Relaxed structures from a DFT study of CH3C(O)O adsorbed on Ru(0001)

They can include metastable forms and reference structures, such as a clean host or a free molecule. Learned potentials proposed many of the starting structures, and made any amorphous part.

A slab (C2H3O2Ru64), relaxed in rev-vdW-DF2 with the first 32 atoms held:
71
Lattice="10.8425 0 0 -5.4212 9.3898 0 0 0 25" pbc="T T F"
Ru 0 1.565 6
Ru 2.711 1.565 6
Ru 5.421 1.565 6
Ru 8.132 1.565 6
Ru -1.355 3.912 6
Ru 1.355 3.912 6
Ru 4.066 3.912 6
Ru 6.777 3.912 6
Ru -2.711 6.26 6
Ru 0 6.26 6
Ru 2.711 6.26 6
Ru 5.421 6.26 6
Ru -4.066 8.607 6
Ru -1.355 8.607 6
Ru 1.355 8.607 6
Ru 4.066 8.607 6
Ru 1.355 0.783 8.138
Ru 4.066 0.783 8.138
Ru 6.777 0.783 8.138
Ru 9.487 0.783 8.138
Ru 0 3.13 8.138
Ru 2.711 3.13 8.138
Ru 5.421 3.13 8.138
Ru 8.132 3.13 8.138
Ru -1.355 5.477 8.138
Ru 1.355 5.477 8.138
Ru 4.066 5.477 8.138
Ru 6.777 5.477 8.138
Ru -2.711 7.825 8.138
Ru 0 7.825 8.138
Ru 2.711 7.825 8.138
Ru 5.421 7.825 8.138
Ru 0.003 1.56 10.269
Ru 2.718 1.56 10.278
Ru 5.432 1.561 10.269
Ru 8.139 1.558 10.276
Ru -1.345 3.91 10.27
Ru 1.363 3.909 10.267
Ru 4.073 3.908 10.266
Ru 6.781 3.909 10.269
Ru -2.703 6.255 10.271
Ru 0.007 6.26 10.272
Ru 2.718 6.259 10.268
Ru 5.428 6.261 10.271
Ru -4.064 8.607 10.27
Ru -1.346 8.607 10.27
Ru 1.362 8.603 10.266
Ru 4.074 8.603 10.265
Ru 6.803 0.779 12.328
Ru 9.467 0.779 12.328
Ru -0.008 3.143 12.323
Ru 5.438 3.145 12.324
Ru 8.136 3.128 12.329
Ru 2.716 3.178 12.316
Ru -1.349 5.476 12.333
Ru 1.359 5.48 12.333
Ru 4.069 5.478 12.332
Ru 6.778 5.476 12.332
Ru -2.711 7.769 12.315
Ru 0.011 7.806 12.329
Ru 2.713 7.826 12.336
Ru 5.417 7.803 12.33
Ru 1.363 0.786 12.366
Ru 4.066 0.784 12.365
O 1.585 0.776 14.447
O 3.846 0.8 14.446
C 2.716 0.769 15.037
C 2.722 0.69 16.537
H -2.563 9.027 16.829
H 1.769 1.046 16.945
H 3.562 1.264 16.943

A slab (C2H3O2Ru64), relaxed in rev-vdW-DF2 with the first 32 atoms held:
71
Lattice="10.8425 0 0 -5.4212 9.3898 0 0 0 25" pbc="T T F"
Ru 0 1.565 6
Ru 2.711 1.565 6
Ru 5.421 1.565 6
Ru 8.132 1.565 6
Ru -1.355 3.912 6
Ru 1.355 3.912 6
Ru 4.066 3.912 6
Ru 6.777 3.912 6
Ru -2.711 6.26 6
Ru 0 6.26 6
Ru 2.711 6.26 6
Ru 5.421 6.26 6
Ru -4.066 8.607 6
Ru -1.355 8.607 6
Ru 1.355 8.607 6
Ru 4.066 8.607 6
Ru 1.355 0.783 8.138
Ru 4.066 0.783 8.138
Ru 6.777 0.783 8.138
Ru 9.487 0.783 8.138
Ru 0 3.13 8.138
Ru 2.711 3.13 8.138
Ru 5.421 3.13 8.138
Ru 8.132 3.13 8.138
Ru -1.355 5.477 8.138
Ru 1.355 5.477 8.138
Ru 4.066 5.477 8.138
Ru 6.777 5.477 8.138
Ru -2.711 7.825 8.138
Ru 0 7.825 8.138
Ru 2.711 7.825 8.138
Ru 5.421 7.825 8.138
Ru 0.008 1.56 10.271
Ru 2.718 1.565 10.272
Ru 5.428 1.564 10.269
Ru 8.139 1.566 10.272
Ru -1.353 3.912 10.27
Ru 1.364 3.912 10.27
Ru 4.072 3.908 10.266
Ru 6.785 3.908 10.265
Ru -2.708 6.255 10.269
Ru 0.007 6.255 10.278
Ru 2.721 6.256 10.269
Ru 5.428 6.253 10.276
Ru -4.055 8.604 10.27
Ru -1.347 8.604 10.267
Ru 1.363 8.603 10.266
Ru 4.07 8.603 10.269
Ru 1.362 0.781 12.333
Ru 4.07 0.785 12.333
Ru 6.779 0.783 12.333
Ru 9.489 0.781 12.332
Ru 0 3.074 12.315
Ru 2.721 3.111 12.329
Ru 5.423 3.131 12.336
Ru 8.127 3.108 12.33
Ru 4.092 5.474 12.328
Ru 6.757 5.474 12.328
Ru -2.719 7.838 12.324
Ru 2.727 7.84 12.324
Ru 5.425 7.823 12.329
Ru 0.005 7.873 12.316
Ru -1.348 5.481 12.365
Ru 1.355 5.479 12.365
O -1.126 5.471 14.447
O 1.135 5.493 14.446
C 0.005 5.462 15.036
C 0.006 5.379 16.537
H 0.041 4.316 16.824
H -0.911 5.816 16.945
H 0.895 5.873 16.945
